Relaxed structures: AlAs/In0.4375Ga0.5625As0.5P0.5 on AlAs(001)

Each layer is strained to the substrate's lattice, and an alloy is one quasirandom cell.

A superlattice of the two layers (Al24As36Ga13In11P12), relaxed in r2SCAN:
96
Lattice="8.0115 0 0 0 8.0115 0 0 0 34.3957" pbc="T T T"
Al 7.98 0.022 0.697
Al 4.033 0.066 0.728
Al 7.989 3.995 0.721
Al 4.026 3.953 0.78
As 1.993 0.033 2.1
As 1.987 3.983 2.134
As 6.015 0.014 2.16
As 6.023 4.002 2.18
Al 2 6.02 3.512
Al 1.99 2 3.563
Al 6.018 2.004 3.583
Al 6.008 6.017 3.563
As 0.004 2.003 4.992
As 3.999 2.004 4.971
As 0.011 6.015 4.958
As 3.992 6.014 4.955
Al 4 0 6.379
Al 0.003 4.017 6.384
Al 4 4.012 6.378
Al 0.003 8.007 6.385
As 2.001 0 7.795
As 2.002 4.01 7.8
As 6.006 4.011 7.794
As 6.007 8.011 7.789
Al 2 2.001 9.207
Al 6.009 2 9.207
Al 2 6.014 9.207
Al 6.008 6.015 9.208
As 0.002 1.998 10.628
As 4.001 1.99 10.618
As 0 6.013 10.623
As 4.002 6.021 10.613
Al 0.003 4.008 12.033
Al 4.001 4.01 12.001
Al 0.006 8.007 12.05
Al 3.997 8.006 12.051
As 2.021 4.014 13.431
As 5.989 4.008 13.412
As 2 7.996 13.49
As 6.008 8.003 13.456
Al 5.993 2.018 14.833
Al 2.017 2.026 14.856
Al 2.015 5.975 14.904
Al 5.998 5.985 14.853
As 8 2.094 16.203
As 4.017 2.006 16.272
As 7.985 5.895 16.261
As 4.034 5.993 16.316
Ga 4.032 0.013 17.7
In 7.989 0.014 17.738
Ga 4.062 3.977 17.733
Ga 7.948 3.962 17.762
P 5.984 3.901 19.142
As 2.016 3.989 19.076
As 2.12 0.004 19.166
As 5.893 0.09 19.251
Ga 5.955 2.069 20.676
In 5.977 5.93 20.668
In 2.045 5.979 20.731
In 2.067 2.023 20.763
P 7.885 2.025 22.025
P 4.145 2.034 22.242
P 7.997 5.989 22.15
As 4.035 5.99 22.395
In 7.924 0.037 23.577
In 7.973 3.968 23.635
Ga 4.1 0.099 23.661
Ga 4.053 3.915 23.695
As 2.077 0.123 25.033
P 2.099 3.882 25.01
P 5.916 3.991 25.13
P 5.935 0.02 25.151
Ga 5.949 5.996 26.428
Ga 6.005 2.023 26.464
Ga 2.004 2.071 26.492
In 2.064 5.95 26.462
P 7.996 2.106 27.756
As 4.021 2.018 27.916
As 7.894 5.898 27.868
As 4.129 5.999 28.04
In 7.981 0.078 29.253
Ga 7.914 3.908 29.288
Ga 4.054 0.045 29.362
Ga 4.09 3.961 29.402
As 1.966 3.981 30.632
As 2.075 0.018 30.737
P 6.035 3.869 30.778
As 5.955 0.126 30.863
In 6.046 5.943 32.242
In 2.01 2.034 32.341
Ga 6.006 2.063 32.334
In 1.962 5.975 32.281
P 4.107 2.038 33.781
P 7.911 2.021 33.767
As 4.017 5.99 33.848
P 7.997 6.003 33.846
